Relaxed crystal structures

ThGeO4 (I41/amd), relaxed in HSE06:
{"group": "I4_1/amd", "origin": 2, "cell": {"a": 7.251, "c": 6.532}, "sites": [["Th", "4a", 0, 0.75, 0.125], ["Ge", "4b", 0, 0.25, 0.375], ["O", "16h", 0, 0.4313, 0.1972]]}

Be2GeO4 (R-3), relaxed in HSE06:
{"group": "R-3", "cell": {"a": 12.74, "c": 8.431}, "sites": [["Ge", "18f", 0.1948, 0.9821, 0.7502], ["Be", "18f", 0.1941, 0.9857, 0.4156], ["Be", "18f", 0.1939, 0.9803, 0.085], ["O", "18f", 0.2056, 0.1249, 0.75], ["O", "18f", 0.3407, 0.002, 0.7501], ["O", "18f", 0.1192, 0.9058, 0.9245], ["O", "18f", 0.1204, 0.9108, 0.5747]]}

HfGeO4 (I41/amd), relaxed in HSE06:
{"group": "I4_1/amd", "origin": 2, "cell": {"a": 6.678, "c": 6.246}, "sites": [["Hf", "4a", 0, 0.75, 0.125], ["Ge", "4b", 0, 0.25, 0.375], ["O", "16h", 0, 0.4371, 0.1814]]}

Ca2GeO4 (Pnma), relaxed in HSE06:
{"group": "Pbnm", "cell": {"a": 5.241, "b": 11.43, "c": 6.785}, "sites": [["Ca", "4a", 0, 0, 0], ["Ca", "4c", 0.9934, 0.2796, 0.25], ["Ge", "4c", 0.4303, 0.0956, 0.25], ["O", "4c", 0.7626, 0.0927, 0.25], ["O", "4c", 0.2123, 0.4542, 0.25], ["O", "8d", 0.2846, 0.1627, 0.0443]]}

ThGeO4 (I41/a), relaxed in HSE06:
{"group": "I4_1/a", "origin": 2, "cell": {"a": 5.141, "c": 11.514}, "sites": [["Th", "4b", 0, 0.25, 0.625], ["Ge", "4a", 0, 0.25, 0.125], ["O", "16f", 0.1489, -0.0051, 0.2036]]}
